Relaxed point defects in MgZnO2 (P3m1)

Each is one defect in a periodic cell, named by the atoms that it adds and removes. Nearby atoms may have rearranged, and its site needn't be the most stable one. Unless it was free, the lattice is the bulk crystal's, which may come from another functional.

Al in place of one Mg atom (AlMg35O72Zn36, charge +1), relaxed in r2SCAN:
144
Lattice="9.7831 -5.6483 -5.1277 0 11.2966 -5.1277 9.7831 5.6483 5.1277" pbc="T T T"
Zn 9.783 1.868 -7.705
Zn 8.163 4.713 -7.68
Zn 11.404 4.713 -7.68
Zn 6.509 7.539 -7.705
Zn 9.783 7.521 -7.68
Zn 13.058 7.539 -7.705
O 9.783 -0.007 -7.096
O 8.153 2.836 -7.126
O 11.415 2.836 -7.126
O 6.532 5.643 -7.126
O 9.784 5.649 -7.092
O 13.035 5.643 -7.126
O 4.885 8.477 -7.096
O 8.163 8.468 -7.126
O 11.404 8.468 -7.126
O 14.682 8.478 -7.096
Mg 8.148 -2.841 -5.115
Mg 11.418 -2.842 -5.115
Mg 6.524 -0.011 -5.115
Mg 9.783 -0.006 -5.117
Mg 13.042 -0.011 -5.115
Mg 4.89 2.824 -5.119
Mg 8.151 2.82 -5.132
Mg 11.415 2.82 -5.132
Mg 14.675 2.824 -5.119
Mg 6.517 5.649 -5.131
Mg 9.783 5.648 -5.103
Mg 13.048 5.649 -5.132
Mg 3.252 5.656 -5.115
Mg 16.314 5.656 -5.115
Mg 1.612 8.477 -5.115
Mg 4.886 8.476 -5.117
Mg 8.149 8.476 -5.132
Mg 11.417 8.476 -5.132
Mg 14.68 8.476 -5.117
Mg 6.511 11.301 -5.115
Mg 9.783 11.297 -5.119
Mg 13.055 11.301 -5.115
O 9.783 -3.937 -4.617
O 8.163 -0.968 -4.567
O 11.403 -0.968 -4.567
O 6.525 1.876 -4.575
O 9.783 1.878 -4.583
O 13.041 1.876 -4.575
O 4.887 4.713 -4.575
O 8.147 4.704 -4.592
O 11.419 4.704 -4.593
O 14.678 4.714 -4.575
O 6.518 7.534 -4.583
O 9.783 7.538 -4.593
O 13.048 7.534 -4.584
O 3.243 7.554 -4.567
O 16.323 7.555 -4.567
O 1.483 10.441 -4.617
O 4.863 10.359 -4.567
O 8.145 10.356 -4.575
O 11.421 10.356 -4.575
O 14.703 10.359 -4.567
O 18.083 10.441 -4.617
Zn 4.886 -0.935 -2.582
Zn 8.152 -0.927 -2.579
Zn 11.415 -0.927 -2.579
Zn 14.68 -0.934 -2.582
Zn 3.267 1.887 -2.592
Zn 6.522 1.885 -2.588
Zn 9.783 1.891 -2.593
Zn 13.044 1.886 -2.588
Zn 16.3 1.887 -2.591
Zn 1.633 4.699 -2.582
Zn 4.893 4.706 -2.588
Zn 8.146 4.704 -2.608
Zn 11.42 4.704 -2.609
Zn 14.673 4.706 -2.588
Zn 17.933 4.7 -2.581
Zn 3.273 7.524 -2.579
Zn 6.529 7.528 -2.593
Zn 9.783 7.538 -2.609
Zn 13.037 7.527 -2.594
Zn 16.294 7.524 -2.578
Zn 4.904 10.349 -2.578
Zn 14.663 10.349 -2.578
Zn 8.154 10.355 -2.588
Zn 11.411 10.354 -2.588
Zn 6.53 13.182 -2.582
Zn 9.783 13.173 -2.591
Zn 13.036 13.181 -2.581
O 3.245 0.003 -1.957
O 6.517 0.001 -1.969
O 9.783 0.008 -1.974
O 13.05 0.001 -1.969
O 16.323 0.003 -1.957
O 1.624 2.809 -1.957
O 4.89 2.823 -1.969
O 8.152 2.829 -1.976
O 11.415 2.829 -1.976
O 14.677 2.823 -1.969
O 17.943 2.809 -1.957
O 3.259 5.644 -1.969
O 6.526 5.646 -1.976
O 9.783 5.649 -2.007
O 13.04 5.646 -1.976
O 16.308 5.644 -1.969
O 4.898 8.469 -1.974
O 8.157 8.471 -1.976
O 11.41 8.471 -1.976
O 14.668 8.469 -1.974
O 6.525 11.302 -1.969
O 9.783 11.299 -1.969
O 13.042 11.301 -1.969
O 8.163 14.135 -1.957
O 11.404 14.135 -1.957
Mg 3.248 0.013 0.013
Mg 16.318 0.013 0.013
Mg 4.893 2.825 0.012
Mg 8.155 2.825 0.003
Mg 11.411 2.825 0.003
Mg 14.673 2.825 0.012
Mg 9.783 5.648 -0.036
Mg 6.523 5.651 0.003
Mg 13.042 5.65 0.003
Mg 8.151 8.47 0.003
Mg 11.415 8.47 0.003
Mg 9.783 11.295 0.012
Mg 8.17 14.126 0.013
O 3.256 1.88 0.565
O 6.524 1.888 0.564
O 9.783 1.885 0.559
O 13.042 1.888 0.564
O 16.31 1.88 0.565
O 4.897 4.706 0.564
O 8.167 4.716 0.57
O 11.398 4.716 0.57
O 14.669 4.706 0.564
O 6.524 7.53 0.559
O 9.783 7.514 0.57
O 13.042 7.53 0.559
O 8.156 10.351 0.564
O 11.41 10.351 0.564
O 9.783 13.185 0.565
Zn 8.136 4.697 2.532
Zn 11.431 4.697 2.533
Zn 9.783 7.551 2.532
O 9.783 5.649 3.315
Al 9.784 5.647 5.112

Al in place of one Mg atom (AlMg17O36Zn18, charge +1), relaxed in HSE06:
72
Lattice="9.7831 0 0 4.8916 8.4724 0 0 0 10.2554" pbc="T T T"
Mg 3.263 0.01 -0.001
Mg 6.53 0.01 0
Mg 1.645 2.815 -0.001
Mg 8.147 2.815 0
Mg 3.276 5.642 0
Mg 6.515 5.642 0
O 9.789 1.716 0.5
O 8.16 4.707 0.544
O 11.416 4.707 0.544
O 9.788 7.529 0.544
O 6.38 7.615 0.499
O 13.196 7.613 0.499
O 3.262 1.879 0.551
O 6.529 1.88 0.551
O 4.897 4.711 0.552
Zn 3.27 1.884 2.537
Zn 6.516 1.884 2.537
Zn 4.894 4.694 2.537
Zn 8.162 4.708 2.538
Zn 11.409 4.708 2.538
Zn 9.785 7.52 2.538
Zn 9.785 1.868 2.561
Zn 6.514 7.533 2.559
Zn 13.056 7.534 2.558
O 8.167 2.815 3.13
O 11.404 2.815 3.131
O 6.525 5.659 3.13
O 13.047 5.659 3.13
O 8.143 8.463 3.13
O 11.428 8.463 3.13
O 4.894 2.822 3.159
O 9.786 5.646 3.157
O 4.895 8.47 3.153
Mg 1.634 2.823 5.123
Mg 4.895 2.822 5.138
Mg 8.157 2.822 5.123
Mg 3.265 5.647 5.122
Mg 6.526 5.646 5.122
Mg 9.787 5.647 5.137
Mg 4.896 8.471 5.126
Mg 8.157 8.471 5.122
Mg 11.418 8.471 5.122
O 3.26 1.879 5.668
O 6.532 1.879 5.668
O 9.788 1.87 5.689
O 4.896 4.712 5.668
O 8.153 4.704 5.67
O 11.423 4.704 5.67
O 6.518 7.535 5.688
O 9.788 7.536 5.67
O 13.059 7.536 5.688
Zn 3.264 1.88 7.652
Zn 6.522 1.881 7.652
Zn 9.785 1.898 7.66
Zn 4.893 4.702 7.652
Zn 8.151 4.701 7.655
Zn 11.419 4.702 7.655
Zn 6.542 7.516 7.658
Zn 9.785 7.532 7.655
Zn 13.028 7.517 7.658
O 1.628 2.816 8.288
O 4.893 2.821 8.276
O 8.159 2.815 8.289
O 9.786 5.646 8.265
O 3.267 5.652 8.288
O 6.522 5.651 8.289
O 8.148 8.469 8.288
O 11.424 8.47 8.288
O 4.895 8.469 8.438
Al 0.004 0.001 10.231
Mg 9.787 5.648 10.236
Mg 4.895 2.824 10.253

Al in place of one Mg atom (AlMg17O36Zn18, atomic moments summing to 0.4 μB), relaxed in HSE06:
72
Lattice="9.7831 0 0 4.8916 8.4724 0 0 0 10.2554" pbc="T T T"
Mg 3.265 0.011 0
Mg 6.531 0.015 0
Mg 1.646 2.82 0.001
Mg 8.15 2.817 0.001
Mg 3.279 5.644 0
Mg 6.517 5.648 0.001
O 9.792 1.718 0.497
O 8.16 4.709 0.542
O 11.417 4.712 0.543
O 9.791 7.53 0.542
O 6.381 7.619 0.496
O 13.194 7.614 0.497
O 3.263 1.881 0.55
O 6.529 1.885 0.55
O 4.899 4.712 0.55
Zn 3.272 1.887 2.54
Zn 6.519 1.888 2.539
Zn 4.896 4.698 2.539
Zn 8.166 4.711 2.539
Zn 11.411 4.711 2.539
Zn 9.788 7.522 2.539
Zn 9.788 1.87 2.561
Zn 6.516 7.537 2.561
Zn 13.06 7.537 2.562
O 8.169 2.819 3.134
O 11.407 2.819 3.134
O 6.529 5.66 3.132
O 13.049 5.661 3.133
O 8.148 8.466 3.133
O 11.43 8.467 3.133
O 0.006 0 3.159
O 4.896 2.825 3.161
O 9.789 5.649 3.161
Mg 0.006 0.001 5.128
Mg 3.266 0.002 5.121
Mg 6.527 0.002 5.121
Mg 1.635 2.826 5.122
Mg 4.896 2.825 5.138
Mg 8.158 2.826 5.122
Mg 6.526 5.649 5.12
Mg 9.788 5.65 5.139
Mg 3.267 5.651 5.121
O 3.261 1.882 5.669
O 6.532 1.882 5.669
O 9.788 1.875 5.688
O 4.897 4.714 5.669
O 8.153 4.706 5.67
O 11.424 4.707 5.671
O 6.521 7.537 5.687
O 9.789 7.538 5.671
O 13.059 7.538 5.688
Zn 3.266 1.883 7.656
Zn 6.526 1.883 7.656
Zn 9.788 1.9 7.662
Zn 4.896 4.706 7.656
Zn 8.153 4.704 7.659
Zn 11.422 4.704 7.659
Zn 6.543 7.521 7.661
Zn 9.788 7.536 7.659
Zn 13.034 7.522 7.662
O 3.26 0 8.29
O 6.535 0 8.29
O 1.632 2.819 8.291
O 4.897 2.825 8.276
O 8.162 2.819 8.291
O 9.788 5.649 8.266
O 3.27 5.655 8.29
O 6.525 5.655 8.291
O 0.007 0.001 8.439
Al 0.003 0.003 10.23
Mg 4.894 2.826 10.25
Mg 9.788 5.65 10.235

Sc in place of one Mg atom (Mg17O36ScZn18, charge +1), loosely relaxed in r2SCAN:
72
Lattice="9.7831 0 0 4.8916 8.4724 0 0 0 10.2554" pbc="T T T"
Mg 4.896 2.822 0.004
Mg 9.787 5.645 0.002
Sc 4.895 8.468 0.018
O 3.26 1.879 0.55
O 4.897 4.712 0.55
O 6.534 1.879 0.55
O 9.79 1.924 0.557
O 8.165 4.711 0.568
O 11.411 4.711 0.567
O 6.566 7.509 0.557
O 9.788 7.519 0.568
O 13.01 7.508 0.558
Zn 3.269 1.882 2.537
Zn 6.517 1.882 2.537
Zn 4.894 4.698 2.536
Zn 9.784 1.921 2.588
Zn 8.161 4.707 2.553
Zn 11.408 4.707 2.552
Zn 6.558 7.509 2.589
Zn 9.785 7.521 2.553
Zn 13.011 7.509 2.589
O 3.268 0.002 3.148
O 6.52 0.003 3.148
O 1.64 2.823 3.147
O 4.894 2.822 3.143
O 8.147 2.823 3.147
O 3.266 5.639 3.146
O 6.523 5.64 3.146
O 4.893 8.471 3.067
O 9.785 5.646 3.163
Mg 3.274 0.005 5.128
Mg 6.518 0.005 5.129
Mg 1.645 2.827 5.128
Mg 4.896 2.822 5.125
Mg 8.147 2.826 5.128
Mg 3.266 5.636 5.127
Mg 6.526 5.635 5.127
Mg 9.788 5.647 5.141
Mg 4.896 8.47 5.075
O 6.521 7.533 5.649
O 3.268 1.883 5.679
O 6.525 1.883 5.681
O 9.788 1.874 5.65
O 4.896 4.704 5.679
O 8.157 4.704 5.684
O 11.42 4.705 5.685
O 9.788 7.531 5.685
O 13.056 7.534 5.65
Zn 9.784 1.923 7.615
Zn 6.56 7.508 7.614
Zn 13.007 7.507 7.614
Zn 3.269 1.882 7.654
Zn 6.517 1.883 7.656
Zn 4.894 4.699 7.654
Zn 8.158 4.705 7.659
Zn 11.412 4.705 7.659
Zn 9.784 7.525 7.659
O 1.629 2.816 8.276
O 4.893 2.823 8.283
O 8.159 2.816 8.278
O 9.786 5.646 8.281
O 3.266 5.653 8.276
O 6.523 5.653 8.277
O 4.893 8.471 8.258
O 8.148 8.469 8.277
O 11.422 8.469 8.277
Mg 3.309 0.006 10.248
Mg 6.483 0.007 10.248
Mg 1.663 2.856 10.247
Mg 8.131 2.856 10.25
Mg 3.251 5.606 10.247
Mg 6.542 5.606 10.248

Sc in place of one Mg atom (Mg17O36ScZn18, charge +1), relaxed in HSE06:
72
Lattice="9.7831 0 0 4.8916 8.4724 0 0 0 10.2554" pbc="T T T"
Mg 4.896 2.823 0.005
Sc 4.895 8.469 0.028
O 3.258 1.878 0.547
O 6.535 1.878 0.547
O 4.897 4.715 0.547
O 9.789 1.911 0.555
O 8.165 4.71 0.557
O 11.411 4.71 0.557
O 6.554 7.516 0.555
O 9.788 7.521 0.557
O 13.022 7.515 0.555
Zn 3.269 1.883 2.536
Zn 6.518 1.883 2.536
Zn 4.893 4.697 2.536
Zn 8.161 4.707 2.544
Zn 11.409 4.707 2.544
Zn 9.785 7.52 2.544
Zn 9.786 1.919 2.594
Zn 6.559 7.508 2.594
Zn 13.011 7.508 2.594
O 4.894 2.822 3.147
O 8.149 2.824 3.149
O 3.265 5.638 3.15
O 6.524 5.638 3.149
O 4.894 8.469 3.075
O 3.27 0.002 3.15
O 6.519 0.002 3.15
O 1.64 2.824 3.15
O 9.786 5.646 3.159
Mg 3.274 0.005 5.129
Mg 6.518 0.005 5.129
Mg 1.644 2.827 5.129
Mg 4.896 2.823 5.127
Mg 8.147 2.827 5.128
Mg 3.266 5.637 5.129
Mg 6.525 5.636 5.128
Mg 9.787 5.647 5.136
Mg 4.896 8.471 5.082
O 3.267 1.883 5.678
O 6.526 1.883 5.678
O 9.788 1.874 5.65
O 4.896 4.705 5.678
O 8.157 4.706 5.679
O 11.419 4.706 5.679
O 6.52 7.534 5.65
O 9.788 7.531 5.679
O 13.056 7.535 5.65
Zn 9.785 1.915 7.618
Zn 6.556 7.509 7.618
Zn 13.015 7.509 7.618
Zn 3.269 1.883 7.657
Zn 6.518 1.883 7.657
Zn 4.893 4.697 7.657
Zn 8.157 4.705 7.656
Zn 11.412 4.705 7.656
Zn 9.785 7.525 7.657
O 1.627 2.816 8.278
O 4.894 2.822 8.288
O 8.161 2.816 8.279
O 9.785 5.646 8.28
O 3.266 5.653 8.279
O 6.523 5.653 8.279
O 4.895 8.47 8.29
O 8.147 8.468 8.278
O 11.424 8.468 8.278
Mg 3.305 0.006 10.246
Mg 6.486 0.005 10.246
Mg 1.66 2.854 10.246
Mg 8.133 2.854 10.247
Mg 3.251 5.609 10.246
Mg 6.541 5.61 10.247
Mg 9.787 5.647 10.252

Sc in place of one Mg atom (Mg17O36ScZn18, atomic moments summing to 0.4 μB), relaxed in HSE06:
72
Lattice="9.7831 0 0 4.8916 8.4724 0 0 0 10.2554" pbc="T T T"
Mg 4.895 2.822 0.002
Sc 4.894 8.472 0.03
O 3.258 1.879 0.543
O 6.533 1.879 0.543
O 9.788 1.911 0.549
O 4.896 4.713 0.543
O 6.55 7.516 0.549
O 13.023 7.516 0.549
O 8.164 4.71 0.555
O 11.409 4.711 0.555
O 9.787 7.52 0.554
Zn 3.269 1.883 2.536
Zn 6.52 1.882 2.536
Zn 4.894 4.698 2.536
Zn 8.163 4.708 2.546
Zn 11.409 4.708 2.545
Zn 9.786 7.52 2.546
Zn 9.787 1.917 2.593
Zn 6.557 7.51 2.592
Zn 13.015 7.509 2.591
O 4.896 2.822 3.149
O 4.895 8.47 3.085
O 3.271 0.003 3.153
O 6.52 0.002 3.152
O 1.642 2.825 3.153
O 8.149 2.825 3.152
O 3.265 5.637 3.152
O 6.525 5.638 3.152
O 9.787 5.646 3.164
Mg 3.273 0.005 5.128
Mg 6.517 0.005 5.128
Mg 1.643 2.827 5.129
Mg 4.895 2.823 5.125
Mg 8.146 2.827 5.127
Mg 3.265 5.636 5.127
Mg 6.524 5.636 5.127
Mg 9.786 5.648 5.137
Mg 4.895 8.47 5.085
O 9.786 1.875 5.648
O 6.52 7.533 5.647
O 13.054 7.533 5.647
O 3.266 1.883 5.674
O 6.524 1.883 5.674
O 4.895 4.704 5.674
O 8.156 4.705 5.676
O 11.418 4.706 5.676
O 9.787 7.531 5.676
Zn 9.786 1.914 7.619
Zn 6.557 7.508 7.619
Zn 13.015 7.508 7.618
Zn 3.269 1.882 7.657
Zn 6.52 1.883 7.658
Zn 4.894 4.698 7.658
Zn 8.158 4.704 7.659
Zn 11.414 4.705 7.659
Zn 9.786 7.527 7.658
O 1.629 2.816 8.281
O 4.895 2.822 8.288
O 8.162 2.816 8.283
O 9.786 5.647 8.281
O 3.267 5.652 8.282
O 6.524 5.652 8.283
O 4.895 8.469 8.293
O 8.149 8.468 8.282
O 11.425 8.469 8.281
Mg 3.305 0.006 10.247
Mg 6.485 0.006 10.246
Mg 1.66 2.855 10.246
Mg 8.131 2.855 10.247
Mg 3.25 5.608 10.246
Mg 6.54 5.609 10.247
Mg 9.785 5.646 10.25

Lu in place of one Mg atom (LuMg17O36Zn18, charge +1), loosely relaxed in r2SCAN:
72
Lattice="9.7831 0 0 4.8916 8.4724 0 0 0 10.2554" pbc="T T T"
Mg 4.896 2.823 0.008
Mg 9.788 5.647 0.007
Lu 0.001 -0.001 0.056
O 3.256 1.876 0.541
O 6.537 1.876 0.541
O 4.897 4.718 0.541
O 9.791 2.026 0.598
O 8.171 4.713 0.57
O 11.407 4.714 0.57
O 6.653 7.46 0.598
O 9.79 7.516 0.571
O 12.922 7.456 0.6
Zn 3.267 1.883 2.529
Zn 6.519 1.883 2.529
Zn 4.893 4.698 2.529
Zn 8.16 4.707 2.549
Zn 11.409 4.707 2.549
Zn 9.785 1.946 2.618
Zn 6.582 7.495 2.618
Zn 9.785 7.52 2.55
Zn 12.988 7.495 2.619
O 4.895 8.47 3.033
O 4.894 2.822 3.137
O 3.28 0.012 3.159
O 6.508 0.012 3.159
O 1.653 2.829 3.159
O 8.135 2.829 3.159
O 3.268 5.625 3.159
O 6.521 5.625 3.159
O 9.786 5.645 3.162
Mg 3.28 0.007 5.133
Mg 6.511 0.008 5.133
Mg 1.65 2.831 5.133
Mg 4.895 2.822 5.12
Mg 8.141 2.831 5.133
Mg 3.266 5.629 5.132
Mg 6.525 5.629 5.133
Mg 9.787 5.647 5.139
Mg 4.896 8.47 5.059
O 9.788 1.877 5.622
O 6.524 7.532 5.623
O 13.053 7.532 5.623
O 3.27 1.884 5.682
O 6.522 1.885 5.682
O 4.896 4.7 5.682
O 8.159 4.707 5.689
O 11.417 4.707 5.689
O 9.788 7.528 5.689
Zn 9.784 1.926 7.584
Zn 6.564 7.503 7.585
Zn 13.005 7.503 7.585
Zn 3.269 1.884 7.656
Zn 6.518 1.884 7.656
Zn 4.893 4.695 7.655
Zn 8.158 4.707 7.66
Zn 11.41 4.707 7.66
Zn 9.784 7.522 7.66
O 4.894 8.47 8.181
O 1.624 2.814 8.274
O 4.894 2.821 8.289
O 8.164 2.815 8.275
O 9.785 5.646 8.286
O 3.266 5.655 8.273
O 6.521 5.656 8.275
O 8.143 8.467 8.274
O 11.427 8.467 8.273
Mg 3.328 0.001 10.246
Mg 6.466 0.002 10.245
Mg 1.669 2.876 10.246
Mg 8.126 2.874 10.247
Mg 3.238 5.592 10.245
Mg 6.556 5.594 10.248

Lu in place of one Mg atom (LuMg17O36Zn18, charge +1), relaxed in HSE06:
72
Lattice="9.7831 0 0 4.8916 8.4724 0 0 0 10.2554" pbc="T T T"
Mg 4.896 2.823 0.011
Mg 9.787 5.647 0.007
Lu 4.895 8.472 0.059
O 3.254 1.875 0.543
O 6.539 1.875 0.543
O 4.897 4.72 0.543
O 9.789 2.013 0.587
O 8.168 4.711 0.564
O 11.408 4.712 0.564
O 6.642 7.464 0.587
O 9.788 7.518 0.564
O 12.935 7.464 0.587
Zn 3.268 1.882 2.535
Zn 6.519 1.882 2.535
Zn 4.893 4.699 2.535
Zn 8.161 4.707 2.546
Zn 11.409 4.707 2.546
Zn 9.785 7.52 2.546
Zn 9.785 1.95 2.611
Zn 6.585 7.493 2.611
Zn 12.985 7.493 2.61
O 4.894 8.47 3.023
O 4.894 2.822 3.14
O 3.28 0.01 3.161
O 6.509 0.01 3.161
O 1.652 2.829 3.161
O 8.137 2.829 3.16
O 3.266 5.626 3.16
O 6.522 5.626 3.159
O 9.786 5.646 3.162
Mg 3.279 0.008 5.133
Mg 6.512 0.009 5.133
Mg 1.65 2.83 5.132
Mg 4.895 2.823 5.121
Mg 8.141 2.83 5.132
Mg 3.266 5.63 5.132
Mg 6.525 5.629 5.132
Mg 9.787 5.647 5.137
Mg 4.895 8.471 5.055
O 9.787 1.875 5.626
O 6.521 7.533 5.626
O 13.054 7.534 5.627
O 3.27 1.885 5.684
O 6.522 1.885 5.684
O 4.896 4.701 5.684
O 8.158 4.707 5.686
O 11.417 4.707 5.686
O 9.788 7.529 5.686
Zn 9.785 1.921 7.593
Zn 6.56 7.506 7.593
Zn 13.01 7.507 7.593
Zn 3.27 1.884 7.661
Zn 6.516 1.884 7.661
Zn 4.893 4.694 7.661
Zn 8.16 4.707 7.661
Zn 11.41 4.707 7.661
Zn 9.785 7.521 7.661
O 4.894 8.47 8.207
O 1.625 2.814 8.274
O 4.894 2.821 8.297
O 8.163 2.814 8.275
O 9.786 5.646 8.289
O 3.266 5.656 8.274
O 6.522 5.655 8.275
O 8.145 8.467 8.274
O 11.427 8.467 8.274
Mg 3.325 0 10.242
Mg 6.468 0.001 10.242
Mg 1.666 2.873 10.242
Mg 8.127 2.873 10.243
Mg 3.237 5.595 10.242
Mg 6.556 5.595 10.243

Lu in place of one Mg atom (LuMg17O36Zn18, atomic moments summing to 0.4 μB), relaxed in HSE06:
72
Lattice="9.7831 0 0 4.8916 8.4724 0 0 0 10.2554" pbc="T T T"
Mg 4.895 2.823 0.009
Mg 9.787 5.647 0.005
Lu 4.896 8.472 0.069
O 3.254 1.875 0.541
O 6.538 1.875 0.541
O 4.896 4.719 0.541
O 9.787 2.015 0.585
O 8.166 4.711 0.563
O 11.408 4.711 0.562
O 6.641 7.464 0.585
O 9.787 7.518 0.562
O 12.934 7.464 0.585
Zn 3.267 1.882 2.536
Zn 6.521 1.882 2.536
Zn 4.894 4.7 2.536
Zn 8.161 4.707 2.548
Zn 11.411 4.707 2.548
Zn 9.786 7.521 2.548
Zn 9.786 1.951 2.611
Zn 6.586 7.493 2.611
Zn 12.985 7.492 2.611
O 4.895 8.47 3.024
O 4.895 2.822 3.141
O 3.281 0.01 3.164
O 6.509 0.009 3.163
O 1.653 2.83 3.164
O 8.137 2.83 3.163
O 3.266 5.625 3.164
O 6.523 5.625 3.163
O 9.786 5.645 3.162
Mg 3.278 0.008 5.133
Mg 6.512 0.008 5.132
Mg 1.648 2.83 5.133
Mg 4.894 2.823 5.117
Mg 8.141 2.83 5.132
Mg 3.266 5.631 5.133
Mg 6.524 5.63 5.132
Mg 9.786 5.647 5.134
Mg 4.895 8.471 5.053
O 9.786 1.875 5.626
O 6.52 7.533 5.626
O 13.053 7.533 5.626
O 3.27 1.885 5.681
O 6.52 1.885 5.68
O 4.895 4.7 5.68
O 8.158 4.707 5.682
O 11.415 4.707 5.683
O 9.787 7.528 5.683
Zn 9.786 1.917 7.598
Zn 6.558 7.508 7.598
Zn 13.014 7.509 7.598
Zn 3.271 1.884 7.662
Zn 6.517 1.884 7.661
Zn 4.894 4.695 7.662
Zn 8.161 4.707 7.661
Zn 11.41 4.707 7.662
Zn 9.786 7.522 7.662
O 4.895 8.47 8.216
O 1.627 2.815 8.274
O 4.895 2.822 8.296
O 8.163 2.815 8.274
O 9.786 5.646 8.289
O 3.267 5.654 8.274
O 6.524 5.654 8.274
O 8.147 8.467 8.274
O 11.426 8.468 8.274
Mg 3.323 0 10.239
Mg 6.467 0 10.239
Mg 1.665 2.873 10.239
Mg 8.126 2.874 10.24
Mg 3.237 5.595 10.239
Mg 6.555 5.595 10.24

Mn in place of one Mg atom (Mg17MnO36Zn18, charge +1, atomic moments summing to 3.8 μB), loosely relaxed in r2SCAN:
72
Lattice="9.7831 0 0 4.8916 8.4724 0 0 0 10.2554" pbc="T T T"
Mg 6.516 0.01 0.013
Mg 4.868 2.809 0.005
Mg 3.269 5.632 0.013
O 9.749 1.867 0.504
O 6.494 7.505 0.5
O 3.234 1.864 0.554
O 6.508 1.884 0.561
O 4.889 4.692 0.561
O 8.155 4.705 0.553
O 11.413 4.712 0.559
O 9.79 7.524 0.56
O 13.075 7.545 0.567
Zn 3.251 1.876 2.538
Zn 6.503 1.877 2.545
Zn 4.878 4.693 2.544
Zn 8.157 4.706 2.54
Zn 11.407 4.708 2.545
Zn 9.786 7.522 2.545
Zn 9.762 1.885 2.556
Zn 6.517 7.51 2.557
Zn 13.024 7.517 2.571
O 4.876 2.815 3.149
O 8.146 2.817 3.138
O 11.39 2.813 3.127
O 6.515 5.644 3.134
O 4.891 8.469 3.112
O 8.135 8.455 3.125
O 9.781 5.646 3.153
O 13.039 5.648 3.156
O 11.415 8.467 3.158
Mg 0.018 0.005 5.095
Mg 6.534 0.003 5.139
Mg 1.64 2.832 5.115
Mg 4.895 2.822 5.127
Mg 8.152 2.825 5.123
Mg 6.527 5.641 5.12
Mg 3.272 5.651 5.137
Mg 9.794 5.65 5.131
Mg 8.169 8.471 5.114
O 3.261 1.879 5.662
O 6.529 1.884 5.679
O 9.791 1.875 5.675
O 4.899 4.707 5.676
O 8.161 4.708 5.666
O 11.426 4.711 5.683
O 6.525 7.535 5.674
O 9.797 7.534 5.683
O 13.08 7.547 5.707
Zn 3.269 1.881 7.639
Zn 9.796 1.953 7.632
Zn 8.164 4.705 7.64
Zn 6.598 7.499 7.63
Zn 6.514 1.883 7.653
Zn 4.894 4.694 7.65
Zn 11.422 4.72 7.661
Zn 9.807 7.52 7.661
Zn 13.033 7.517 7.67
O 3.282 0 8.273
O 6.55 0.001 8.292
O 1.644 2.831 8.274
O 4.891 2.821 8.28
O 8.156 2.82 8.269
O 6.528 5.644 8.266
O 9.787 5.643 8.276
O 3.28 5.661 8.292
O 0.074 0.034 8.384
Mn 0.044 0.018 10.234
Mg 1.644 2.842 10.244
Mg 8.106 2.838 10.239
Mg 6.515 5.594 10.236
Mg 8.18 8.47 10.243
Mg 9.782 5.645 10.253

Mn in place of one Mg atom (Mg17MnO36Zn18, atomic moments summing to 4.7 μB), loosely relaxed in r2SCAN:
72
Lattice="9.7831 0 0 4.8916 8.4724 0 0 0 10.2554" pbc="T T T"
Mg 4.895 2.822 0
Mg 9.786 5.647 0.002
O 3.267 1.883 0.55
O 8.158 4.707 0.548
O 11.418 4.708 0.548
O 9.789 7.53 0.548
O 6.525 1.884 0.55
O 9.789 1.955 0.584
O 4.897 4.704 0.55
O 6.59 7.494 0.583
O 12.988 7.494 0.583
Zn 3.263 1.88 2.533
Zn 6.523 1.88 2.533
Zn 4.894 4.703 2.533
Zn 8.155 4.704 2.527
Zn 11.415 4.704 2.527
Zn 9.785 7.527 2.528
Zn 9.785 1.884 2.563
Zn 6.527 7.526 2.562
Zn 13.043 7.525 2.562
O 4.894 2.821 3.146
O 9.786 5.646 3.145
O 3.271 0.001 3.151
O 6.518 0.001 3.151
O 1.64 2.826 3.151
O 8.148 2.826 3.151
O 3.264 5.637 3.151
O 6.525 5.638 3.151
O 4.894 8.47 3.161
Mg 3.271 0.001 5.126
Mg 6.521 0.001 5.126
Mg 1.639 2.826 5.126
Mg 4.895 2.822 5.123
Mg 8.153 2.826 5.126
Mg 3.265 5.641 5.126
Mg 6.527 5.641 5.126
Mg 9.787 5.646 5.124
Mg 4.896 8.47 5.14
O 3.267 1.883 5.679
O 6.525 1.883 5.679
O 9.788 1.889 5.662
O 4.897 4.703 5.679
O 8.159 4.707 5.681
O 11.417 4.707 5.681
O 6.535 7.526 5.662
O 9.788 7.528 5.681
O 13.042 7.526 5.662
Zn 9.784 1.9 7.64
Zn 6.543 7.517 7.64
Zn 13.025 7.517 7.64
Zn 3.263 1.88 7.659
Zn 6.522 1.88 7.659
Zn 4.893 4.703 7.658
Zn 8.157 4.705 7.662
Zn 11.413 4.705 7.662
Zn 9.785 7.526 7.662
O 4.893 8.468 8.179
O 1.632 2.821 8.274
O 4.894 2.822 8.276
O 8.154 2.821 8.274
O 3.263 5.645 8.274
O 6.524 5.645 8.273
O 9.786 5.647 8.277
O 8.155 8.471 8.274
O 11.415 8.471 8.274
Mn 0.006 0.001 10.249
Mg 3.278 0.003 10.253
Mg 6.515 0.004 10.253
Mg 1.645 2.832 10.252
Mg 8.147 2.831 10.252
Mg 3.264 5.634 10.252
Mg 6.528 5.634 10.252
